Relaxed surfaces of Ca3As2Cd2Se2 (R-3m)

Miller indices refer to the conventional cell with roughly a = 4.3 Å, c = 41.8 Å. A slab's termination, or an adsorbate's site, needn't be the most stable one. Unless it was free, the lattice is the bulk crystal's, which may come from another functional.

A (10-17) slab (8 As, 12 Ca, 8 Cd and 8 Se atoms), relaxed in r2SCAN+rVV10:
36
Lattice="4.3057 0 0 -2.1529 16.4056 0 0 0 26.5592" pbc="T T F"
Cd 0 6.787 7.821
As 2.152 8.301 7.815
Ca 0.001 10.414 8.318
Se 2.155 12.469 8.444
As 0.001 4.262 8.717
Se -0.001 0.144 8.766
Ca 0 14.492 8.763
Ca 2.152 2.156 8.943
Cd 2.153 5.57 9.586
Cd 2.152 8.63 10.492
As -0.001 10.123 11.226
Ca 2.154 12.241 11.403
Se 0.001 14.331 11.647
Ca 0 0.003 11.728
Se 2.153 2.091 11.857
Ca 0 4.17 11.945
As 2.154 6.28 12.135
Cd 0.001 7.755 12.694
Cd -0.001 10.628 13.866
As 2.152 12.103 14.425
Ca 0 14.213 14.614
Se 2.153 16.292 14.702
Ca 2.152 1.975 14.831
Se -0.001 4.052 14.912
Ca 2.152 6.142 15.156
As 0.001 8.261 15.333
Cd 2.153 9.753 16.067
Cd 2.153 12.813 16.973
Ca 2.154 16.227 17.616
Se 2.154 1.833 17.793
Ca 0 3.891 17.796
As -0.001 14.121 17.842
Se 2.151 5.914 18.115
Ca -0.001 7.969 18.241
As 2.153 10.082 18.744
Cd 0 11.597 18.738

A (0001) slab (2 As, 3 Ca, 2 Cd and 2 Se atoms), relaxed in r2SCAN+rVV10:
9
Lattice="4.3057 0 0 -2.1529 3.7288 0 0 0 27.0396" pbc="T T F"
Cd 0 0 7.713
As 0 2.486 8.399
Ca 2.153 1.243 10.191
Se 0 0 11.855
Ca 0 2.486 13.52
Se 2.153 1.243 15.184
Ca 0 0 16.848
As 0 2.486 18.64
Cd 2.153 1.243 19.327

A (1 0 -1 10) slab (8 As, 12 Ca, 8 Cd and 8 Se atoms), relaxed in r2SCAN+rVV10:
36
Lattice="4.3057 0 0 0 18.653 0 0 0 24.5218" pbc="T T F"
As 0 3.58 7.274
Cd 2.153 4.919 7.654
Ca 2.153 1.596 7.776
Se 0 18.207 8.017
As 0 10.075 8.438
Se 0 14.208 8.422
Ca 2.153 16.265 8.385
Cd 2.153 8.598 8.579
Ca 2.153 12.227 8.603
As 2.153 6.302 9.988
Ca 0 4.058 10.281
Cd 0 7.733 10.558
Se 2.153 2.056 10.683
Ca 0 0.004 10.933
Cd 0 10.813 11.058
Se 2.153 16.569 11.283
Ca 0 14.522 11.368
As 2.153 12.372 11.531
As 0 8.766 12.991
Se 0 4.569 13.239
Ca 2.153 6.615 13.154
Cd 2.153 10.325 13.464
Ca 2.153 2.481 13.589
Se 0 0.428 13.838
Cd 2.153 13.405 13.964
Ca 2.153 17.08 14.24
As 0 14.836 14.533
Ca 0 8.911 15.919
Cd 0 12.54 15.942
Ca 0 4.873 16.137
Se 2.153 6.93 16.1
As 2.153 11.062 16.083
Se 2.153 2.93 16.505
Ca 0 0.889 16.746
Cd 0 16.218 16.868
As 2.153 17.558 17.247
